Relaxed crystal structures

AlTeI7 (Pc), relaxed in r2SCAN+D4:
{"group": "Pc", "cell": {"a": 7.279, "b": 7.179, "c": 16.379, "beta": 102.01}, "sites": [["Al", "2a", 0, 0.0132, 0], ["Te", "2a", 0.2753, 0.4221, 0.156], ["I", "2a", 0.1336, 0.366, 0.7673], ["I", "2a", 0.332, 0.1292, 1.0001], ["I", "2a", 0.4861, 0.1813, 0.2692], ["I", "2a", 0.566, 0.358, 0.6305], ["I", "2a", 0.7773, 0.1607, 0.8757], ["I", "2a", 0.9079, 0.1261, 0.1347], ["I", "2a", 0.9758, 0.3386, 0.4872]]}

Y2TeI4 (P21/m), relaxed in r2SCAN+D4:
{"group": "P2_1/m", "cell": {"a": 11.451, "b": 4.058, "c": 12.258, "beta": 107.92}, "sites": [["Y", "2e", 0.8993, 0.25, 0.1412], ["Y", "2e", 0.307, 0.25, 0.2625], ["Te", "2e", 0.1026, 0.75, 0.1227], ["I", "2e", 0.6958, 0.75, 0.0164], ["I", "2e", 0.5019, 0.75, 0.2521], ["I", "2e", 0.8995, 0.75, 0.3299], ["I", "2e", 0.2924, 0.75, 0.4465]]}

La3Te2I5 (P21/m), relaxed in r2SCAN+D4:
{"group": "P2_1/m", "cell": {"a": 14.612, "b": 4.316, "c": 13.048, "beta": 101}, "sites": [["La", "2e", 0.726, 0.25, 0.0137], ["La", "2e", 0.0337, 0.25, 0.1909], ["La", "2e", 0.3407, 0.25, 0.3779], ["Te", "2e", 0.8991, 0.75, 0.0381], ["Te", "2e", 0.2088, 0.75, 0.2182], ["I", "2e", 0.5891, 0.75, 0.874], ["I", "2e", 0.5046, 0.75, 0.3759], ["I", "2e", 0.6833, 0.75, 0.1799], ["I", "2e", 0.9767, 0.75, 0.3497], ["I", "2e", 0.2635, 0.75, 0.5225]]}

La2TeI4 (C2/c), no spin, relaxed in r2SCAN+D4:
{"group": "C2/c", "cell": {"a": 17.626, "b": 7.456, "c": 8.192, "beta": 97.52}, "sites": [["La", "8f", 0.1056, 0.2946, 0.0788], ["Te", "4e", 0, 0.5723, 0.25], ["I", "8f", 0.0894, 0.1112, 0.429], ["I", "8f", 0.2195, 0.5881, 0.3143]]}

Ac3Te2I5 (P21/m), relaxed in r2SCAN+D4:
{"group": "P2_1/m", "cell": {"a": 14.789, "b": 4.462, "c": 13.169, "beta": 100.11}, "sites": [["Ac", "2e", 0.7216, 0.25, 0.0121], ["Ac", "2e", 0.0312, 0.25, 0.1931], ["Ac", "2e", 0.3407, 0.25, 0.3825], ["Te", "2e", 0.8969, 0.75, 0.0388], ["Te", "2e", 0.2086, 0.75, 0.2219], ["I", "2e", 0.5842, 0.75, 0.8706], ["I", "2e", 0.5065, 0.75, 0.3765], ["I", "2e", 0.6779, 0.75, 0.1806], ["I", "2e", 0.9718, 0.75, 0.3542], ["I", "2e", 0.2614, 0.75, 0.5297]]}

La2TeI4 (P21/m), relaxed in r2SCAN+D4:
{"group": "P2_1/m", "cell": {"a": 10.906, "b": 4.334, "c": 13.086, "beta": 113.48}, "sites": [["La", "2e", 0.8309, 0.25, 0.0725], ["La", "2e", 0.2721, 0.25, 0.3365], ["Te", "2e", 0.0808, 0.75, 0.143], ["I", "2e", 0.634, 0.75, 0.8965], ["I", "2e", 0.5064, 0.75, 0.3769], ["I", "2e", 0.7614, 0.75, 0.2222], ["I", "2e", 0.164, 0.75, 0.462]]}

La3Te2I5 (P21/m), relaxed in r2SCAN:
{"group": "P2_1/m", "cell": {"a": 14.916, "b": 4.332, "c": 13.239, "beta": 101.84}, "sites": [["La", "2e", 0.7301, 0.25, 0.0125], ["La", "2e", 0.0364, 0.25, 0.1885], ["La", "2e", 0.3417, 0.25, 0.3748], ["Te", "2e", 0.9005, 0.75, 0.0383], ["Te", "2e", 0.2087, 0.75, 0.2168], ["I", "2e", 0.5947, 0.75, 0.8726], ["I", "2e", 0.503, 0.75, 0.3756], ["I", "2e", 0.6856, 0.75, 0.1751], ["I", "2e", 0.9829, 0.75, 0.3458], ["I", "2e", 0.2687, 0.75, 0.5182]]}

ThTeI2 (Pnma), relaxed in r2SCAN+D4:
{"group": "Pnma", "cell": {"a": 7.861, "b": 14.271, "c": 5.978}, "sites": [["Th", "4c", 0.3805, 0.25, 0.109], ["Te", "4c", 0.5265, 0.25, 0.6271], ["I", "8d", 0.1645, 0.0913, 0.3533]]}

ThSCl2 (Pnma), no spin, relaxed in r2SCAN+D4:
{"group": "Pnma", "cell": {"a": 7.361, "b": 9.271, "c": 5.656}, "sites": [["Th", "4c", 0.3728, 0.25, 0.0432], ["S", "4c", 0.5286, 0.25, 0.6107], ["Cl", "8d", 0.1715, 0.0625, 0.3612]]}
